Relaxed structures: amorphous In45Zn36Sn19 oxide

A learned potential made each cell by melting and quenching, and DFT then relaxed it at 0 K.

A cell of the glass, with its volume free (In20O61Sn8Zn15), relaxed in r2SCAN+rVV10:
104
Lattice="10.9363 0 0 0 10.9363 0 0 0 10.9363" pbc="T T T"
O 4.732 0.113 0.117
In 1.121 1.282 0.087
In 0.111 8.638 0.208
O 6.739 6.305 0.344
Sn 8.528 10.687 0.588
O 2.761 2.537 0.737
O 1.06 5.258 0.715
Sn 2.722 6.609 0.733
O 4.043 8.131 0.664
In 4.985 2.022 0.812
O 7.322 9.067 0.794
Zn 3.345 9.974 0.767
O 8.755 3.583 1.019
O 10.053 9.801 1.574
O 5.999 3.62 1.74
In 5.862 7.915 1.746
Sn 7.464 5.043 1.83
O 1.341 7.757 1.798
O 0.305 1.641 2.031
In 1.942 3.773 2.198
Zn 0.061 6.069 2.22
O 9.045 6.264 2.239
O 8.213 0.92 2.251
O 2.372 10.395 2.403
O 2.997 5.579 2.528
Sn 9.458 2.569 2.587
O 4.903 1.208 2.788
Zn 0.393 10.675 2.792
O 6.321 6.21 3.099
O 10.907 3.944 3.231
Zn 2.48 8.577 3.211
O 4.417 8.112 3.453
In 6.137 2.607 3.626
O 7.973 3.852 3.615
In 9.144 7.684 3.74
O 7.45 8.963 3.68
In 3.158 0.791 3.803
O 2.544 2.825 3.98
In 4.259 6.002 4.11
O 0.119 6.598 4.129
O 10.169 9.477 4.144
In 8.415 10.761 4.128
O 9.582 1.61 4.377
O 1.138 0.377 4.65
O 5.109 4.087 4.731
Zn 5.956 8.42 4.699
In 0.576 2.41 4.799
Zn 10.081 5.063 4.822
O 7 1.18 5
O 2.101 8.796 5.135
In 6.934 5.183 5.196
O 8.64 6.379 5.353
Zn 1.377 6.948 5.583
O 3.842 0.392 5.721
O 2.808 5.637 5.72
O 5.649 6.758 5.741
Zn 3.343 3.657 5.765
Sn 0.341 9.827 5.824
O 10.118 3.584 6.008
Zn 5.73 0.353 6.25
Zn 3.653 9.366 6.212
In 8.465 2.112 6.294
O 5.669 9.302 6.389
O 1.623 2.618 6.535
O 9.478 10.746 6.451
O 0.119 8.026 6.746
O 7.29 3.834 6.756
Zn 9.425 7.157 7.037
In 2.802 1.204 7.518
O 3.994 3.038 7.515
O 3.525 7.887 7.618
Zn 3.266 5.884 7.684
Sn 5.698 7.597 7.661
O 1.064 10.487 7.68
O 6.539 1.143 7.781
In 0.24 3.446 7.875
O 10.095 5.529 8.004
O 7.731 7.012 8.038
Zn 5.892 3.024 8.073
Zn 8.172 5.049 8.071
O 9.411 2.035 8.171
O 5.146 5.774 8.322
O 3.823 10.543 8.356
In 9.996 0.019 8.485
O 1.758 4.935 8.601
In 2.348 9.121 8.86
O 1.664 2.035 9.151
O 6.175 8.794 9.205
In 5.779 10.849 9.303
O 7.426 4.033 9.49
In 3.08 3.569 9.636
Sn 0.185 5.694 9.779
O 9.272 9.536 9.818
O 5.059 2.999 9.925
O 10.507 3.743 9.905
O 1.54 7.418 9.958
Sn 8.742 2.673 10.088
Zn 5.652 5.043 10.125
In 7.894 7.79 10.079
O 9.991 1.04 10.549
O 7.382 1.072 10.473
O 9.82 6.984 10.582
O 1.589 10.148 10.598
O 3.758 5.274 10.686

A cell of the glass, with its volume free (In20O61Sn8Zn15), relaxed in r2SCAN+rVV10:
104
Lattice="10.9102 0 0 0 10.9102 0 0 0 10.9102" pbc="T T T"
O 7.931 1.722 0.229
Sn 4.386 2.046 0.198
O 10.541 0.717 0.284
Zn 5.607 9.683 0.512
O 3.474 3.813 0.595
O 0.645 3.744 0.682
In 8.68 10.668 0.811
O 5.865 5.403 0.915
Zn 1.527 5.628 0.991
O 10.709 6.424 1
In 1.204 10.522 0.993
O 7.285 9.092 1.316
O 2.718 1.117 1.449
Zn 6.841 7.122 1.378
Zn 9.676 4.777 1.526
O 2.144 8.799 1.542
O 5.431 1.938 1.858
O 3.055 6.059 2.03
O 10.332 9.664 2.024
Zn 7.392 2.301 2.175
In 1.562 2.766 2.315
O 8.412 6.357 2.35
O 4.763 10.113 2.309
In 4.609 4.539 2.544
Zn 3.715 8.317 2.548
In 9.968 7.711 2.656
O 8.01 0.474 2.801
O 8.855 3.568 2.758
O 5.564 7.579 2.837
Sn 4.101 0.883 3.195
In 6.604 9.618 3.3
O 3.397 2.804 3.44
O 0.294 1.538 3.537
O 0.832 4.382 3.453
O 6.321 3.823 3.571
In 9.76 10.761 3.754
In 7.749 5.253 3.936
In 2.035 6.044 4.062
O 8.558 8.894 4.061
O 0.252 7.198 4.258
In 10.164 3.248 4.352
O 3.117 7.869 4.422
O 5.597 0.923 4.536
O 4.004 5.278 4.497
O 2.819 10.855 4.484
Zn 4.982 7.117 4.667
Zn 6.432 2.55 5.076
O 5.684 9.126 5.229
Zn 3.604 3.541 5.268
Zn 1.414 0.977 5.387
O 9.323 5.039 5.366
O 6.766 6.45 5.394
O 8.283 2.348 5.598
O 10.578 10.887 5.633
In 7.629 8.427 5.905
In 3.041 9.259 5.888
O 1.52 5.34 6.185
In 10.623 6.614 6.201
Zn 5.789 10.861 6.221
O 2.392 2.451 6.253
O 10.569 2.685 6.4
O 5.235 3.478 6.436
O 7.683 10.539 6.625
Sn 9.221 0.858 6.831
In 5.801 5.382 6.935
O 4.286 6.875 6.99
O 1.433 8.002 7.131
O 9.327 7.977 7.068
In 8.915 3.899 7.16
Sn 1.173 3.599 7.338
O 2.013 10.731 7.251
O 5.149 0.961 7.764
O 4.121 9.308 7.803
In 2.477 6.277 7.891
O 6.862 8.214 7.897
O 7.458 4.916 8.045
O 10.573 5.252 8.033
Zn 4.392 2.907 8.112
Sn 0.697 9.5 8.282
O 9.923 10.504 8.304
O 8.569 2.069 8.374
O 2.8 4.25 8.417
Sn 3.525 0.069 8.723
Sn 5.145 7.807 8.661
Sn 8.584 8.686 8.888
O 0.503 2.687 8.98
O 5.228 5.83 9.147
In 6.83 1.153 9.285
O 3.116 1.871 9.493
O 10.538 8.27 9.542
O 5.708 2.97 9.749
O 2.034 9.923 9.817
O 7.683 10.191 9.834
In 10.031 6.186 9.887
O 2.351 6.448 10.024
Zn 1.927 3.398 10.12
In 6.952 4.85 10.076
O 8.109 7.055 10.092
O 4.97 0.216 10.314
In 9.809 2.435 10.271
O 4.651 8.212 10.535
O 8.978 4.392 10.568
Zn 2.648 8.2 10.744
Zn 4.107 5.659 10.807
